Relaxed structures: amorphous SiO2/HfO2 with an oxide layer of 50% Li and 50% Te

Each slab has the added oxide between SiO2 below and HfO2 above. Learned potentials melted, quenched and relaxed it. DFT then relaxed only its middle, for up to 12 steps.

A slab (Hf24Li4O106Si24Te4), relaxed in r2SCAN:
162
Lattice="10.5 0 0 0 10.5 0 0 0 29" pbc="T T F"
O 6.974 1.133 5.368
O 4.211 0.313 5.549
O 1.548 0.157 5.593
O 9.504 0.503 5.559
O 8.792 3.213 5.558
Si 8.408 1.641 5.957
O 10.424 8.464 6.086
Si 5.689 0.572 6.219
O 9.564 5.928 6.206
Si 2.854 0.858 6.265
O 3.076 2.492 6.34
Si 0.152 10.073 6.252
Si 8.686 4.574 6.503
O 7.142 5.053 6.485
O 6.045 9.573 6.713
Si 9.586 7.378 6.984
O 4.683 4.481 7.102
O 8.088 7.968 7.083
O 5.433 1.809 7.256
Si 4.251 2.934 7.401
Si 5.97 5.375 7.549
O 8.391 1.663 7.592
O 5.741 6.997 7.628
Si 6.633 8.383 7.626
O 2.651 0.529 7.875
O 0.504 2.255 7.93
O 0.215 10.229 7.888
O 9.149 4.119 7.997
Si 9.465 2.589 8.394
Si 1.196 0.878 8.509
O 10.138 7.206 8.517
O 3.826 2.789 8.941
O 6.43 4.784 8.985
O 6.766 9.087 9.068
O 1.907 5.85 9.224
Si 0.803 6.869 9.606
O 1.67 1.258 10.002
O 9.319 2.322 9.962
Si 2.995 2.225 10.222
O 1.429 8.267 10.281
Li 3.064 5.317 10.422
Si 6.829 5.088 10.522
O 7.764 6.372 10.494
Si 7.018 9.159 10.65
O 10.311 6.419 10.856
O 2.358 3.528 11.025
O 8.555 8.685 10.978
O 6.821 0.139 11.257
O 3.843 1.41 11.348
O 7.682 3.905 11.275
O 5.46 5.588 11.316
Si 8.949 7.128 11.271
O 5.872 8.227 11.333
Si 8.97 2.878 11.428
O 3.393 7.192 11.656
Si 2.065 8.227 11.771
Si 4.984 7.048 11.938
O 10.334 3.536 12.074
O 2.606 9.712 12.133
Si 1.403 3.234 12.339
O 8.626 1.642 12.398
Si 2.989 0.701 12.565
Si 7.223 0.818 12.686
O 1.695 1.704 12.807
O 8.802 6.966 12.899
O 1.082 7.707 12.925
O 6.241 2.002 13.162
O 1.955 4.259 13.498
O 5.208 7.117 13.55
O 4.822 4.342 13.912
O 7.3 10.226 13.855
O 3.764 0.651 13.976
Te 9.921 7.827 14.209
Li 7.027 6.659 14.535
Hf 6.535 3.234 14.632
O 7.767 4.927 14.66
Te 3.271 4.311 14.891
Si 4.349 7.292 14.944
O 3.113 6.199 15.016
O 3.677 8.751 15.038
O 10.35 6.244 15.074
O 8.181 7.96 15.222
Te 9.445 4.322 15.385
Si 3.845 10.353 15.404
O 8.336 2.623 15.607
Hf 7.336 9.7 15.807
O 5.334 2.778 16.027
O 5.49 6.895 16.004
O 5.295 0.047 16.092
O 9.092 0.017 16.052
O 2.684 0.41 16.392
Li 0.273 9.643 16.428
O 9.284 4.827 17.177
Hf 9.012 1.427 17.521
O 7.188 0.464 17.559
O 0.301 2.788 17.614
O 6.988 8.507 17.656
O 0.277 0.348 17.795
Hf 5.562 1.742 17.754
O 0.287 8.231 17.791
O 3.642 2.594 17.943
O 7.249 2.851 17.928
O 3.756 7.919 17.941
Hf 1.907 1.529 17.965
Hf 5.557 7.034 18.052
Te 9.082 6.972 18.071
Li 1.901 7.024 18.366
O 2.066 5.116 18.683
O 5.086 5.183 18.693
O 7.393 6.054 18.752
O 5.21 0.135 19.103
Hf 0.255 4.136 19.196
O 2.174 0.13 19.343
O 8.897 0.284 19.349
Hf 3.575 4.047 19.346
O 10.076 5.996 19.306
Hf 0.258 9.51 19.33
Hf 7.143 9.705 19.293
Hf 7.108 4.147 19.375
Hf 3.673 9.256 19.4
O 8.864 8.253 19.675
O 1.829 2.812 19.822
O 5.471 2.898 19.813
O 8.951 3.259 19.804
O 1.904 8.192 19.907
O 5.521 8.15 19.851
O 0.187 4.113 21.48
O 3.68 4.113 21.477
O 7.191 4.111 21.48
O 0.186 9.361 21.473
O 3.683 9.36 21.472
O 7.191 9.361 21.474
O 0.184 1.585 21.675
O 3.682 1.584 21.672
O 7.188 1.583 21.669
O 0.183 6.832 21.673
O 3.686 6.833 21.673
O 7.184 6.831 21.669
Hf 1.933 2.7 21.964
Hf 5.434 2.697 21.956
Hf 8.936 2.701 21.962
Hf 1.933 7.947 21.955
Hf 5.435 7.947 21.957
Hf 8.935 7.949 21.955
Hf 0.184 0.109 23.06
Hf 3.683 0.108 23.059
Hf 7.186 0.112 23.059
Hf 0.183 5.362 23.066
Hf 3.683 5.361 23.064
Hf 7.184 5.364 23.063
O 1.936 4.065 23.44
O 5.431 4.066 23.428
O 8.939 4.067 23.439
O 1.937 9.312 23.429
O 5.435 9.316 23.428
O 8.937 9.315 23.43
O 1.933 1.255 23.49
O 5.435 1.256 23.482
O 8.934 1.258 23.489
O 1.933 6.509 23.487
O 5.436 6.509 23.49
O 8.93 6.51 23.487

A slab (Hf24Li4O106Si24Te4), relaxed in r2SCAN:
162
Lattice="10.5 0 0 0 10.5 0 0 0 29" pbc="T T F"
O 3.003 5.303 5.335
O 2.218 7.992 5.368
O 0.328 6.162 5.568
O 0.389 10.054 5.605
O 3.007 0.001 5.898
O 3.948 2.685 5.889
Si 1.937 6.441 5.873
O 8.006 0.011 6.026
O 5.602 4.932 6.115
O 9.13 8.247 6.094
Si 1.809 9.397 6.13
Si 4.059 4.326 6.181
O 8.254 5.712 6.333
Si 9.542 6.713 6.446
Si 9.46 9.825 6.389
Si 3.913 1.186 6.607
O 5.473 0.71 6.763
Si 6.841 5.403 7.112
Si 6.946 0.243 7.269
O 2.064 6.485 7.498
O 3.537 4.511 7.662
O 1.465 8.93 7.693
O 6.519 6.773 7.936
O 9.767 10.467 7.879
O 10.076 6.903 7.973
O 3.166 1.264 8.053
O 6.835 9.361 8.139
O 7.665 1.368 8.221
O 7.048 4.171 8.168
Si 1.074 7.456 8.333
Si 9.141 1.09 8.895
Si 6.793 7.977 8.995
O 10.055 2.446 9.131
Si 3.671 4.407 9.287
Si 3.34 1.373 9.63
Si 6.63 4.183 9.803
O 5.151 4.823 9.765
Li 9.213 6.295 9.767
O 8.204 8.134 9.827
O 3.336 2.957 9.925
O 2.638 5.396 9.948
O 0.993 7.255 9.932
O 4.762 0.819 10.115
O 10.496 4.822 10.148
O 5.57 7.937 10.089
O 9.416 0.212 10.215
O 6.55 2.689 10.425
O 2.216 0.606 10.478
O 7.002 10.428 10.528
Si 10.389 3.195 10.576
O 7.59 5.24 10.698
Si 1.262 5.769 10.679
Si 8.363 9.599 10.652
Si 6.1 1.2 10.936
O 3.233 8.848 11.274
O 9.008 2.807 11.41
Si 4.699 8.132 11.482
O 1.08 2.925 11.578
Si 2.373 10.161 11.825
Li 2.804 2.378 12.133
O 8.784 9.232 12.098
O 1.333 5.916 12.233
O 4.325 6.761 12.233
O 0.924 9.595 12.299
Si 7.617 5.497 12.407
O 5.952 1.07 12.529
Li 2.416 7.36 12.505
O 5.481 9.073 12.507
O 6.285 4.824 12.914
O 7.738 7.056 12.886
O 3.065 0.521 12.995
O 3.387 4.032 12.975
O 8.939 4.824 13.085
Te 9.239 2.925 13.327
Si 8.334 8.485 13.433
Si 5.939 10.249 13.515
Hf 4.654 5.507 13.814
O 7.676 2.268 13.889
Te 1.767 4.228 13.933
Si 0.681 9.155 13.887
O 1.787 8.005 14.076
O 7.288 9.509 14.142
O 9.727 8.47 14.228
O 5.139 0.166 14.837
O 1.007 10.444 14.799
O 2.208 2.623 14.881
O 2.718 5.539 14.93
O 4.884 6.991 15.108
Hf 2.99 0.611 15.251
O 5.486 4.55 15.626
Hf 2.423 7.514 15.943
O 3.381 9.248 15.977
Te 6.45 2.928 16.127
O 8.183 3.637 16.287
Te 0.144 1.704 16.407
Hf 5.367 6.284 16.922
O 0.884 7.999 16.908
Hf 5.372 9.843 16.921
O 1.798 1.04 16.978
O 4.11 0.972 17.049
O 6.255 8.058 17.322
O 3.472 6.64 17.479
O 9.778 0.621 17.641
O 6.798 0.517 17.653
O 0.094 3.101 17.736
O 7.144 5.792 17.7
O 10.221 5.921 17.771
O 6.04 3.217 17.937
Hf 8.785 4.705 18.07
Li 8.392 10.077 18.216
O 4.372 9.277 18.602
Hf 3.062 0.369 18.798
Hf 0.159 7.586 18.757
O 8.771 8.406 18.846
O 1.918 9.077 19.085
Hf 7.156 7.289 19.229
Hf 6.712 1.823 19.28
O 8.465 3.155 19.302
Hf 3.293 7.577 19.349
Hf 10.071 1.857 19.368
O 5.154 6.6 19.556
O 1.451 1.148 19.749
O 1.622 6.481 19.71
O 8.439 0.729 19.811
O 4.904 1.058 19.752
O 8.471 5.933 19.792
O 3.276 2.203 21.416
O 6.773 2.204 21.413
O 10.275 2.205 21.413
O 3.277 7.451 21.4
O 6.78 7.454 21.399
O 10.283 7.451 21.397
O 3.28 4.921 21.599
O 6.778 4.924 21.592
O 10.279 4.923 21.597
O 3.278 10.176 21.604
O 6.777 10.178 21.608
O 10.28 10.178 21.601
Hf 1.528 0.792 21.895
Hf 5.027 0.793 21.9
Hf 8.529 0.793 21.897
Hf 1.53 6.038 21.88
Hf 5.029 6.04 21.878
Hf 8.529 6.042 21.878
Hf 3.279 3.456 22.998
Hf 6.778 3.459 22.993
Hf 10.277 3.457 22.995
Hf 3.278 8.7 22.988
Hf 6.779 8.702 22.989
Hf 10.28 8.7 22.985
O 1.524 2.158 23.37
O 5.03 2.161 23.373
O 8.526 2.163 23.369
O 1.529 4.601 23.413
O 5.03 4.605 23.414
O 8.525 4.607 23.412
O 1.528 7.402 23.356
O 5.032 7.408 23.351
O 8.531 7.409 23.351
O 1.528 9.845 23.417
O 5.025 9.848 23.422
O 8.531 9.849 23.418

A slab (Hf24Li4O106Si24Te4), relaxed in r2SCAN:
162
Lattice="10.5 0 0 0 10.5 0 0 0 29" pbc="T T F"
O 2.867 2.865 5.443
O 5.545 3.432 5.41
O 0.218 3.483 5.405
O 0.972 0.906 5.542
O 7.656 1.917 5.479
O 0.403 8.743 5.599
O 8.999 10.304 5.598
O 10.279 6.094 5.716
O 8.203 4.44 5.814
Si 1.363 2.436 5.932
Si 7.058 3.302 6.027
O 2.228 7.192 6.128
Si 0.024 10.211 6.12
Si 9.795 4.607 6.166
Si 7.805 0.562 6.343
Si 4.264 2.882 6.289
Si 0.621 7.326 6.339
O 6.435 10.212 6.339
O 4.045 9.175 6.589
O 4.459 1.349 6.818
Si 3.308 7.849 7.137
Si 5.028 10.358 7.122
O 4.31 6.599 7.427
O 4.238 3.925 7.547
O 1.403 2.57 7.554
O 6.815 3.069 7.598
O 10.083 4.404 7.777
O 0.079 10.281 7.757
O 8.265 0.832 7.888
O 0.199 7.421 7.923
O 2.075 5.135 7.958
Si 3.682 5.298 8.18
Si 1.043 3.939 8.353
O 2.537 8.238 8.526
O 5.268 10.115 8.701
Si 9.358 0.05 8.81
O 8.746 9.001 9.076
Si 7.095 3.199 9.207
Si 1.105 7.878 9.204
O 8.656 3.016 9.702
O 4.024 5.524 9.737
O 3.367 2.035 9.769
O 6.088 2.099 9.829
O 0.575 1.606 9.888
O 1.357 3.859 9.939
O 6.786 4.626 9.915
O 0.716 9.206 10.116
Si 5.27 9.494 10.207
O 8.998 0.582 10.312
O 1.091 6.695 10.329
Si 1.927 2.402 10.373
O 4.389 8.152 10.36
Si 9.61 2.044 10.543
O 8.007 6.823 10.539
Si 8.166 8.443 10.483
Si 4.738 1.779 10.652
O 6.74 9.14 10.753
Si 4.281 6.624 10.909
O 4.705 0.221 11.111
Si 7.076 5.639 11.148
O 5.677 6.283 11.629
O 9.173 8.795 11.724
Si 0.239 9.204 11.686
O 4.692 2.766 11.92
Si 1.496 6.638 11.936
O 1.988 2.225 11.97
O 3.107 6.492 11.986
O 9.868 2.429 12.085
O 0.505 0.091 12.484
O 1.129 8.139 12.497
O 7.65 4.982 12.568
Si 0.677 1.698 12.771
O 0.783 5.568 12.871
Te 4.436 2.378 13.806
O 6.086 1.595 13.958
Li 7.259 3.054 14.119
O 4.931 4.133 14.173
O 0.971 1.887 14.297
Te 7.34 5.909 14.33
O 9.072 6.463 14.532
Li 1.108 10.205 14.476
Te 8.107 0.158 14.678
O 8.597 1.966 14.707
Hf 0.508 5.593 14.886
O 2.321 4.673 15.176
O 4.113 6.907 15.237
O 9.867 10.355 15.37
O 7.362 4.455 15.496
O 2.524 9.96 15.523
O 1.043 7.282 15.633
O 10.127 4.066 15.93
Hf 10.337 2.124 15.963
Te 3.933 5.187 15.974
O 7.215 0.034 16.284
Hf 2.775 8.254 16.318
Li 10.413 8.777 16.44
O 3.025 6.122 17.433
O 1.035 1.772 17.483
O 3.821 1.876 17.62
O 8.959 2.037 17.584
Hf 8.024 3.898 17.583
O 3.987 9.279 17.63
O 1.439 9.033 17.728
O 8.69 5.724 17.841
O 9.293 9.057 17.896
Hf 2.544 0.361 18.001
O 6.301 3.458 18.267
Hf 7.74 10.353 18.252
Li 8.088 7.481 18.352
O 6.714 8.658 18.61
O 6.13 0.605 19.147
O 1.086 4.351 19.125
Hf 4.918 2.29 19.167
Hf 10.367 1.996 19.281
Hf 2.699 5.657 19.337
Hf 0.164 8.891 19.341
Hf 4.957 9.138 19.349
Hf 10.033 5.628 19.377
O 1.081 6.992 19.357
O 1.06 0.344 19.522
O 9.027 3.751 19.611
O 3.69 0.347 19.768
O 9.004 0.512 19.765
O 3.746 3.941 19.793
O 3.811 7.417 19.824
O 9.14 7.434 19.897
O 5.014 2.147 21.452
O 10.265 2.148 21.454
O 5.016 5.649 21.455
O 10.267 5.649 21.455
O 5.016 9.147 21.455
O 10.266 9.147 21.454
O 2.487 2.146 21.649
O 7.738 2.145 21.648
O 2.487 5.644 21.649
O 7.738 5.645 21.65
O 2.488 9.143 21.65
O 7.737 9.145 21.65
Hf 3.601 0.395 21.937
Hf 8.851 0.395 21.937
Hf 3.601 3.894 21.937
Hf 8.853 3.894 21.938
Hf 3.602 7.395 21.939
Hf 8.852 7.396 21.938
Hf 1.015 2.143 23.038
Hf 6.265 2.143 23.038
Hf 1.016 5.643 23.04
Hf 6.266 5.643 23.039
Hf 1.016 9.142 23.039
Hf 6.266 9.143 23.038
O 4.969 0.399 23.41
O 10.22 0.397 23.411
O 4.97 3.897 23.41
O 10.219 3.897 23.412
O 4.969 7.397 23.413
O 10.219 7.399 23.414
O 2.161 0.393 23.46
O 7.411 0.393 23.46
O 2.162 3.893 23.463
O 7.412 3.893 23.462
O 2.16 7.391 23.462
O 7.41 7.393 23.462

A slab (Hf24Li4O106Si24Te4), relaxed in r2SCAN:
162
Lattice="10.5 0 0 0 10.5 0 0 0 29" pbc="T T F"
O 1.528 5.65 5.352
O 10.086 7.745 5.451
O 7.409 8.107 5.539
O 4.692 8.739 5.492
O 2.846 0.21 5.6
O 0.362 1.265 5.627
O 2.357 2.89 5.553
O 3.949 4.829 5.977
Si 0.961 7.053 6.033
O 2.122 8.178 5.971
O 8.904 10.155 6.021
Si 1.901 1.433 6.115
Si 2.369 4.428 6.106
Si 8.849 8.543 6.172
Si 3.306 9.261 6.199
O 8.444 2.309 6.252
O 6.804 4.389 6.265
Si 5.981 8.136 6.303
Si 9.491 1.085 6.472
Si 5.364 5.053 6.746
O 5.612 6.641 6.786
Si 8.04 3.655 7.076
O 9.398 4.539 7.328
O 1.598 4.3 7.562
O 0.579 6.617 7.55
O 6.166 9.104 7.611
O 1.927 1.31 7.748
O 8.875 8.168 7.746
O 3.611 9.394 7.798
O 9.86 1.13 8.06
Si 0.256 5.11 8.066
O 5.057 4.369 8.177
O 7.438 3.297 8.553
Si 4.966 9.235 8.69
Si 0.757 1.27 8.864
Si 6.06 3.668 9.291
Li 6.061 6.5 9.334
Si 8.653 8.044 9.311
O 7.716 6.85 9.621
O 0.004 5.146 9.657
O 4.856 7.929 9.676
O 4.968 10.469 9.704
O 0.889 2.566 9.821
O 8.038 9.501 9.784
O 0.787 0.035 9.909
O 5.56 2.356 10.03
O 10.138 7.981 10.038
O 2.36 7.675 10.204
O 6.224 4.788 10.438
Si 5.436 0.973 10.857
Si 0.941 7.803 10.946
Si 3.815 7.624 10.972
Si 10.25 5.303 11.258
O 4.164 6.049 11.301
Si 1.169 2.767 11.41
Si 7.933 9.808 11.353
Si 0.376 10.499 11.489
O 6.754 0.395 11.593
O 2.672 3.287 11.674
O 8.779 5.724 11.728
O 9.305 0.024 11.837
Si 5.451 5.231 11.802
O 0.753 6.453 11.839
O 0.111 3.869 11.934
O 1.012 9.087 11.988
O 4.4 1.334 12.052
O 7.722 8.394 12.123
O 0.994 1.336 12.171
O 3.876 8.496 12.275
Si 3.878 2.762 12.616
O 5.043 3.895 12.623
Si 7.922 6.827 12.566
O 6.431 6.16 12.683
Li 2.394 8.851 13.451
O 8.634 6.938 13.996
O 3.322 2.629 14.122
O 0.76 8.863 14.789
Te 5.2 8.372 14.962
O 0.486 5.639 15.245
O 7.983 1.133 15.284
Te 8.139 2.998 15.306
Hf 10.057 7.424 15.29
O 3.357 8.415 15.282
O 4.891 0.76 15.472
O 2.11 0.707 15.72
O 5.597 6.751 15.806
Te 3.431 1.98 15.9
O 1.743 3.381 16.167
O 6.587 2.957 16.409
Te 1.8 5.181 16.493
O 6.08 9.143 16.544
Hf 1.846 9.339 16.498
O 8.572 7.805 16.625
Hf 6.514 0.657 16.671
O 9.343 3.213 16.682
O 0.604 7.791 17.132
Hf 6.814 7.09 17.535
O 3.446 9.5 17.78
O 7.456 5.208 17.913
O 8.033 10.478 17.934
O 0.638 5.123 18.036
O 0.554 10.18 17.983
O 4.446 4.466 18.097
Hf 9.444 8.774 18.253
Hf 6.248 3.694 18.435
O 5.842 1.535 18.459
Hf 9.65 3.646 18.678
O 5.16 7.231 18.852
O 7.706 8.025 19.012
O 0.505 2.379 19.21
O 7.998 2.637 19.304
Hf 4.02 8.846 19.451
Hf 7.477 0.679 19.701
Hf 4.168 5.62 19.7
O 2.708 7.287 19.684
Hf 0.758 0.554 19.75
Hf 0.917 6.223 19.837
O 10.166 7.706 19.755
Li 4.426 1.11 20.081
O 9.689 4.945 20.194
O 5.769 10.05 20.196
O 2.569 10.213 20.245
O 9.402 10.311 20.166
O 5.843 4.565 20.251
O 2.431 4.786 20.284
Li 8.387 6.82 20.279
O 0.724 0.829 21.902
O 4.225 0.828 21.904
O 7.727 0.831 21.904
O 0.727 6.077 21.902
O 4.226 6.078 21.899
O 7.725 6.08 21.902
O 0.73 3.552 22.098
O 4.228 3.551 22.099
O 7.728 3.553 22.097
O 0.732 8.803 22.1
O 4.228 8.801 22.1
O 7.728 8.803 22.099
Hf 2.478 4.666 22.386
Hf 5.978 4.667 22.385
Hf 9.479 4.667 22.384
Hf 2.481 9.917 22.39
Hf 5.978 9.917 22.389
Hf 9.48 9.916 22.387
Hf 0.728 2.08 23.487
Hf 4.228 2.081 23.489
Hf 7.729 2.081 23.487
Hf 0.729 7.33 23.486
Hf 4.228 7.329 23.486
Hf 7.727 7.331 23.486
O 2.476 0.788 23.859
O 5.978 0.788 23.859
O 9.478 0.784 23.859
O 2.478 3.229 23.916
O 5.979 3.229 23.913
O 9.478 3.226 23.91
O 2.48 6.038 23.856
O 5.976 6.037 23.856
O 9.477 6.035 23.857
O 2.479 8.478 23.918
O 5.978 8.478 23.915
O 9.479 8.475 23.91

A slab (Hf24Li4O106Si24Te4), relaxed in r2SCAN:
162
Lattice="10.5 0 0 0 10.5 0 0 0 29" pbc="T T F"
O 2.196 9.582 5.292
O 3.457 1.497 5.431
O 4.907 9.695 5.451
O 2.229 6.995 5.577
O 3.56 4.339 5.674
O 10.252 8.343 5.808
Si 3.481 10.419 5.862
Si 1.383 8.343 6.011
O 7.583 8.795 6.062
Si 2.72 5.62 6.341
Si 3.714 2.834 6.361
Si 6.082 9.27 6.527
O 9.355 0.16 6.647
O 10.402 2.577 6.572
O 1.267 4.969 6.662
Si 9.071 9.065 6.718
O 5.261 2.635 6.881
O 6.335 0.138 7.342
Si 0.986 3.529 7.336
Si 9.438 1.567 7.428
O 5.471 8.047 7.391
O 2.467 2.821 7.458
O 3.37 10.364 7.503
O 7.912 2.169 7.581
O 3.667 6.087 7.587
O 1.453 8.596 7.617
Si 6.341 1.71 7.698
O 9.073 8.654 8.307
Si 4.519 7.212 8.4
Si 2.511 9.425 8.521
O 0.241 3.894 8.709
O 10.253 1.353 8.822
O 9.43 6.233 9.048
O 3.45 8.221 9.111
O 5.887 1.68 9.252
O 5.485 6.541 9.487
Si 9.14 7.816 9.637
O 1.699 10.297 9.605
Si 10.009 4.879 9.738
Si 0.135 0.149 9.968
O 8.87 3.862 10.211
O 9.984 9.122 10.386
O 7.825 7.564 10.554
Si 5.542 1.84 10.842
Si 6.389 6.621 10.839
O 0.462 5.428 10.961
O 4.236 2.643 11.111
Li 2.557 2.937 11.091
O 6.846 5.092 11.131
O 10.451 1.119 11.278
O 6.953 2.448 11.441
Si 7.776 3.806 11.387
O 5.489 0.378 11.677
O 5.832 7.315 12.107
O 1.75 7.45 12.219
Si 1.055 5.979 12.37
Li 7.205 8.445 12.392
O 1.559 10.174 12.406
Si 0.69 0.994 12.728
O 8.645 3.962 12.766
O 2.155 4.876 12.839
O 1.654 2.322 12.927
Si 2.259 8.835 12.928
O 3.839 9.148 12.868
Si 5.006 10.259 13.083
O 10.336 6.103 13.494
Te 8.411 5.713 13.699
Si 2.257 3.578 13.841
O 6.27 9.474 13.766
O 10.225 0.799 14.003
O 4.534 0.835 14.242
O 3.783 3.306 14.28
O 8.123 7.762 14.301
Te 8.298 1.134 14.518
O 6.505 2.612 14.545
O 1.863 8.761 14.493
Si 4.956 2.322 14.881
Si 7.039 8.714 15.045
O 1.329 3.899 15.112
O 8.698 4.758 15.28
O 7.936 10.035 15.574
Li 0.5 8.053 15.746
Te 3.312 8.901 15.884
O 8.831 2.049 16.028
Li 7.408 3.531 16.02
O 6.037 8.001 16.097
Hf 0.049 4.846 16.276
O 2.334 7.4 16.395
O 4.919 2.462 16.509
O 9.863 6.736 16.455
O 2.126 10.281 16.553
Te 2.158 1.318 17.741
O 10.327 3.503 17.741
O 0.265 0.751 17.948
O 1.156 5.53 17.86
O 7.421 6.002 17.924
O 3.957 8.591 17.947
O 7.36 0.748 18.012
O 7.386 3.29 18.04
O 4.042 0.763 18.09
O 4.054 6.009 18.088
O 7.551 8.515 18.124
Hf 9.056 1.922 18.236
Hf 5.808 7.227 18.172
Hf 9.13 7.248 18.234
O 0.48 8.323 18.219
Hf 5.763 1.903 18.297
Hf 2.287 7.148 18.457
O 2.139 0.437 19.48
Hf 0.586 4.445 19.528
Hf 7.526 4.674 19.506
O 9.364 5.713 19.548
Hf 0.342 9.792 19.573
Hf 4.023 9.84 19.599
Hf 7.447 9.868 19.586
Hf 3.972 4.752 19.688
O 9.158 0.483 19.771
O 5.467 3.208 19.847
O 2.292 3.268 19.828
O 5.809 5.76 19.839
O 5.715 0.48 19.884
O 5.661 8.425 19.92
O 9.233 3.169 20.001
O 2.24 5.813 20.034
O 2.306 8.514 20.048
O 9.201 8.462 20.056
O 0.469 4.348 21.687
O 3.968 4.346 21.688
O 7.47 4.348 21.687
O 0.468 9.596 21.669
O 3.965 9.595 21.669
O 7.467 9.595 21.671
O 0.47 1.825 21.878
O 3.973 1.822 21.877
O 7.472 1.824 21.879
O 0.469 7.069 21.87
O 3.97 7.07 21.872
O 7.469 7.069 21.871
Hf 2.221 2.938 22.174
Hf 5.721 2.938 22.174
Hf 9.22 2.94 22.173
Hf 2.219 8.187 22.154
Hf 5.72 8.186 22.153
Hf 9.22 8.185 22.154
Hf 0.47 0.35 23.257
Hf 3.971 0.348 23.257
Hf 7.471 0.35 23.258
Hf 0.469 5.606 23.267
Hf 3.969 5.607 23.267
Hf 7.469 5.606 23.268
O 2.217 4.314 23.642
O 5.719 4.314 23.642
O 9.218 4.314 23.643
O 2.221 9.561 23.622
O 5.718 9.561 23.62
O 9.222 9.559 23.622
O 2.221 1.5 23.693
O 5.722 1.499 23.696
O 9.221 1.498 23.695
O 2.218 6.756 23.687
O 5.719 6.756 23.689
O 9.219 6.755 23.689

A slab (Hf24Li4O106Si24Te4), relaxed in r2SCAN:
162
Lattice="10.5 0 0 0 10.5 0 0 0 29" pbc="T T F"
O 2.8 1.732 5.4
O 3.78 4.45 5.493
O 2.109 9.531 5.633
O 5.702 6.305 5.748
O 2.849 6.98 5.825
Si 4.111 5.93 6.144
Si 3.501 2.99 6.182
O 8.087 7.658 6.218
Si 2.239 0.499 6.331
O 0.204 7.961 6.531
Si 1.842 8.138 6.474
O 8.111 5.045 6.621
Si 7.133 6.383 6.62
O 4.866 2.257 6.672
O 9.102 10.183 6.736
O 0.777 1.049 6.758
O 8.94 2.442 7.045
Si 9.228 8.556 6.988
Si 9.775 1.052 7.345
O 2.535 3.349 7.447
O 3.264 0.193 7.612
Si 8.142 3.76 7.646
O 4.159 5.885 7.768
O 6.579 3.515 7.924
O 2.259 8.384 8.043
Si 5.511 2.351 8.147
O 6.653 6.576 8.163
O 4.837 8.443 8.177
Si 3.508 9.333 8.506
Si 5.133 6.892 8.611
O 8.918 8.432 8.579
O 6.283 1.079 8.792
O 9.939 0.973 8.965
Si 2.794 3.078 9.016
O 4.367 2.756 9.216
O 8.663 4.085 9.157
O 1.81 1.934 9.538
O 2.401 4.398 9.874
O 3.652 9.682 10.059
Si 6.954 0.813 10.244
Si 0.475 1.298 10.165
O 4.893 6.683 10.173
Si 8.701 8.657 10.182
O 8.116 10.189 10.33
Si 7.785 3.834 10.51
O 7.548 2.252 10.562
O 6.393 4.629 10.562
O 10.116 8.174 10.86
O 1.013 0.009 10.956
O 7.533 7.867 11.018
O 5.713 0.493 11.215
O 10.223 2.181 11.269
Si 5.362 5.613 11.303
Si 2.38 4.848 11.433
Si 4.478 9.991 11.428
O 1.599 6.293 11.468
O 8.63 4.072 11.881
O 3.987 4.975 11.859
Si 0.656 7.538 11.955
O 5.131 8.675 12.092
Si 6.565 7.921 12.348
O 3.348 0.152 12.376
O 1.92 3.698 12.448
Si 1.744 10.328 12.396
Si 9.264 2.661 12.461
O 6.104 6.359 12.535
O 1.605 8.708 12.6
Li 4.057 3.318 12.939
O 8.175 1.528 12.972
O 5.838 3.026 13.068
O 10.282 7.019 13.198
O 1.133 0.799 13.522
O 7.211 8.463 13.705
O 9.986 3.027 13.846
Te 6.854 2.16 14.289
Hf 1.454 2.752 14.339
Te 9.788 5.592 14.398
O 5.932 0.537 14.532
O 3.398 3.227 14.724
Li 3.519 7.735 14.747
Li 10.114 0.741 14.885
O 0.955 4.829 14.971
O 3.415 5.911 15.281
Hf 6.821 9.42 15.465
O 8.421 0.294 15.7
Si 3.803 4.413 15.743
O 10.131 6.858 15.796
O 8.144 5.109 15.932
O 4.943 8.639 15.924
O 1.075 1.779 16.025
Te 6.468 6.015 16.006
O 2.14 8.092 16.122
O 5.386 4.267 16.162
O 7.643 7.696 16.45
Li 0.349 8.667 16.351
Hf 1.651 6.191 16.656
O 2.848 4.252 17.068
Hf 3.659 8.548 17.461
O 6.755 10.2 17.524
O 10.3 10.196 17.491
Hf 8.563 0.876 17.646
O 10.492 5.041 17.586
O 3.144 0.047 17.704
Hf 8.985 6.469 17.694
Hf 1.397 1.149 17.944
O 6.779 5.767 17.868
Te 5.214 1.374 18.042
O 3.02 6.581 18.09
O 0.233 7.569 18.094
O 7.033 2.316 18.208
O 9.88 2.215 18.288
O 5.134 8.155 18.747
O 1.803 2.835 18.988
O 4.741 2.982 18.996
Hf 3.19 4.579 19.084
O 8.399 7.872 19.125
Hf 10.495 3.899 19.2
Hf 6.579 4.192 19.179
Hf 6.731 9.03 19.24
Hf 10.202 9.121 19.244
O 8.554 4.938 19.476
O 8.524 10.451 19.534
O 5.365 0.326 19.59
O 1.187 10.471 19.645
O 5.007 5.299 19.718
O 1.442 5.268 19.76
O 3.233 4.08 21.309
O 6.733 4.079 21.311
O 10.233 4.081 21.313
O 3.234 9.329 21.31
O 6.733 9.33 21.311
O 10.232 9.331 21.309
O 3.233 1.356 21.506
O 6.734 1.357 21.507
O 10.233 1.358 21.507
O 3.233 6.607 21.507
O 6.735 6.606 21.507
O 10.235 6.609 21.503
Hf 1.482 0.245 21.792
Hf 4.984 0.244 21.794
Hf 8.482 0.245 21.794
Hf 1.483 5.495 21.795
Hf 4.983 5.495 21.795
Hf 8.484 5.494 21.794
Hf 3.234 2.83 22.893
Hf 6.733 2.832 22.895
Hf 10.234 2.83 22.895
Hf 3.234 8.081 22.894
Hf 6.735 8.079 22.894
Hf 10.234 8.079 22.893
O 1.482 1.684 23.317
O 4.983 1.684 23.319
O 8.484 1.686 23.319
O 1.486 4.125 23.267
O 4.979 4.125 23.268
O 8.48 4.126 23.269
O 1.482 6.934 23.319
O 4.984 6.934 23.319
O 8.486 6.934 23.319
O 1.482 9.375 23.265
O 4.983 9.374 23.267
O 8.482 9.375 23.267
